Relaxed structures: I4/mmm In(101) on P63/mmc RhTe(10-10)

12 cells of In(101) on 5 of RhTe(10-10), with [010] along [2-423]; the film is strained by +0.7% and −1.0% in the plane and +0.4% along its normal. The learned potential PET-MAD placed the film on the substrate, for up to three pairs of terminations. DFT then relaxed up to 6 Å on each side of the interface, with the rest of the substrate held and the rest of the film rigid, and the same atoms of each slab alone.

The interface (In60Rh40Te40), relaxed in r2SCAN+rVV10:
140
Lattice="-8.0115 5.6933 0 -4.0058 -11.3866 0 0 0 40.32" pbc="T T F"
Te -4.009 -9.966 7.161
Te -8.014 -4.273 7.161
Te -4.009 -4.273 7.161
Te -8.014 1.421 7.161
Te -4.009 1.421 7.161
Rh -6.007 -8.593 8.398
Rh -10.019 -5.646 8.401
Rh -6.013 -5.646 8.401
Rh -2.007 -5.646 8.401
Rh -10.013 -2.9 8.398
Rh -6.007 -2.9 8.398
Rh -2.002 -2.9 8.398
Rh -6.013 0.047 8.401
Rh -2.007 0.047 8.401
Rh -6.007 2.793 8.398
Te -8.015 -7.119 9.357
Te -4.009 -7.119 9.357
Te -8.015 -1.425 9.357
Te -4.009 -1.425 9.357
Te -8.015 4.268 9.357
Te -10.015 -4.27 10.623
Te -6.009 -4.27 10.623
Te -2.003 -4.27 10.623
Te -6.009 1.423 10.623
Te -2.003 1.423 10.623
Rh -8.011 -8.538 11.708
Rh -4.005 -8.538 11.708
Rh -8.012 -5.696 11.707
Rh -4.006 -5.696 11.707
Rh -8.011 -2.845 11.708
Rh -4.005 -2.845 11.708
Rh -8.012 -0.003 11.707
Rh -4.006 -0.003 11.707
Rh -0.001 -0.003 11.707
Rh -8.011 2.849 11.708
Te -6.009 -7.117 12.884
Te -10.014 -1.423 12.884
Te -6.009 -1.423 12.884
Te -2.003 -1.423 12.884
Te -6.009 4.27 12.884
Te -4.006 -9.963 14.041
Te -8.011 -4.27 14.041
Te -4.006 -4.27 14.041
Te -8.011 1.423 14.041
Te -4.006 1.423 14.041
Rh -6.013 -8.537 15.179
Rh -10.012 -5.695 15.177
Rh -6.006 -5.69 15.173
Rh -2.003 -5.693 15.179
Rh -10.019 -2.846 15.173
Rh -6.004 -2.843 15.18
Rh -2.003 -2.847 15.179
Rh -6.005 -0.001 15.182
Rh -2.001 0.003 15.184
Rh -6.009 2.846 15.182
Te -8.01 -7.109 16.311
Te -4.003 -7.117 16.31
Te -8.012 -1.43 16.307
Te -4.002 -1.414 16.319
Te -8.009 4.27 16.323
Te -6.019 -9.951 17.52
Te -10.025 -4.265 17.524
Te -6.002 -4.253 17.509
Te -1.989 -4.237 17.525
Te -6.004 1.442 17.514
Rh -8.029 -8.524 18.618
Rh -4.034 -8.522 18.616
Rh -7.991 -5.682 18.584
Rh -3.977 -5.669 18.582
Rh -8.017 -2.834 18.6
Rh -4.013 -2.821 18.619
Rh -7.981 0.009 18.57
Rh -4.002 0.007 18.614
Rh -0.017 0.004 18.612
Rh -8.01 2.865 18.656
Te -6.005 -7.084 19.824
Te -10.001 -1.4 19.799
Te -10.002 -7.104 19.863
Te -6.016 -1.421 19.873
Te -2.007 -1.402 19.855
In -4.107 -9.985 20.89
In -7.853 -4.25 20.88
In -3.953 -4.246 20.885
In -7.798 1.397 20.884
In -4.008 1.422 20.897
In -4.198 -6.953 22.587
In -8.483 -6.876 22.672
In -8.682 -1.251 22.713
In -10.04 -4.082 22.919
In -1.844 -3.861 22.906
In -1.041 -0.933 22.947
In -6.153 -9.351 23.144
In -5.921 0.864 23.113
In -5.944 -4.213 23.151
In -6.472 -1.497 24.878
In -3.377 -0.092 24.887
In -3.813 -3.058 24.956
In -10.832 -6.299 25.066
In -6.155 -6.588 25.208
In -2.364 -5.905 25.214
In -4.657 2.743 25.243
In -3.713 -8.774 25.28
In -8.258 -4.019 25.321
In -7.919 2.159 25.289
In -4.38 -10.043 27.86
In -7.051 -8.146 27.86
In -4.046 -6.722 27.86
In -9.721 -6.248 27.86
In -6.717 -4.825 27.86
In -3.713 -3.401 27.86
In -9.388 -2.927 27.86
In -0.708 -1.978 27.86
In -6.383 -1.503 27.86
In -3.379 -0.08 27.86
In -9.054 0.394 27.86
In -6.049 1.818 27.86
In -5.142 -8.289 30.501
In -7.812 -6.391 30.501
In -4.808 -4.968 30.501
In -10.483 -4.493 30.501
In -1.804 -3.544 30.501
In -7.479 -3.07 30.501
In -4.474 -1.647 30.501
In -10.149 -1.172 30.501
In -1.47 -0.223 30.501
In -7.145 0.251 30.501
In -4.141 1.674 30.501
In -6.811 3.572 30.501
In -3.23 -8.416 33.212
In -5.901 -6.519 33.212
In -2.896 -5.095 33.212
In -8.571 -4.621 33.212
In -5.567 -3.197 33.212
In -2.562 -1.774 33.212
In -8.237 -1.3 33.212
In -5.233 0.124 33.212
In -2.228 1.547 33.212
In -7.903 2.021 33.212
In -4.899 3.445 33.212
In -7.569 5.343 33.212

The strained slab of I4/mmm In(101) alone (In60), relaxed in r2SCAN+rVV10:
60
Lattice="-8.0115 5.6933 0 -4.0058 -11.3866 0 0 0 24" pbc="T T F"
In -5.237 -8.402 6.665
In -7.905 -6.502 6.669
In -4.888 -5.089 6.668
In -10.578 -4.602 6.669
In -1.878 -3.665 6.667
In -7.561 -3.192 6.666
In -4.551 -1.773 6.668
In -10.231 -1.291 6.665
In -1.552 -0.342 6.664
In -7.222 0.128 6.666
In -4.223 1.553 6.666
In -6.89 3.455 6.668
In -3.28 -8.442 9.383
In -5.951 -6.547 9.384
In -2.939 -5.126 9.384
In -8.621 -4.649 9.384
In -5.61 -3.23 9.384
In -2.602 -1.805 9.383
In -8.281 -1.332 9.382
In -5.274 0.089 9.383
In -2.269 1.514 9.382
In -7.943 1.989 9.383
In -4.94 3.409 9.384
In -7.61 5.31 9.383
In -4.36 -10.036 11.987
In -7.031 -8.138 11.987
In -4.027 -6.715 11.987
In -9.701 -6.241 11.987
In -6.697 -4.817 11.987
In -3.693 -3.394 11.987
In -9.368 -2.92 11.987
In -6.363 -1.496 11.987
In -3.359 -0.073 11.987
In -9.034 0.402 11.987
In -6.029 1.825 11.987
In -8.7 3.723 11.987
In -5.122 -8.282 14.628
In -7.793 -6.384 14.628
In -4.788 -4.96 14.628
In -10.463 -4.486 14.628
In -1.784 -3.537 14.628
In -7.459 -3.063 14.628
In -4.454 -1.639 14.628
In -10.129 -1.165 14.628
In -1.45 -0.216 14.628
In -7.125 0.258 14.628
In -4.121 1.682 14.628
In -6.791 3.579 14.628
In -3.21 -8.409 17.339
In -5.881 -6.511 17.339
In -2.876 -5.088 17.339
In -8.551 -4.613 17.339
In -5.547 -3.19 17.339
In -2.542 -1.767 17.339
In -8.217 -1.292 17.339
In -5.213 0.131 17.339
In -2.209 1.554 17.339
In -7.883 2.029 17.339
In -4.879 3.452 17.339
In -7.55 5.35 17.339
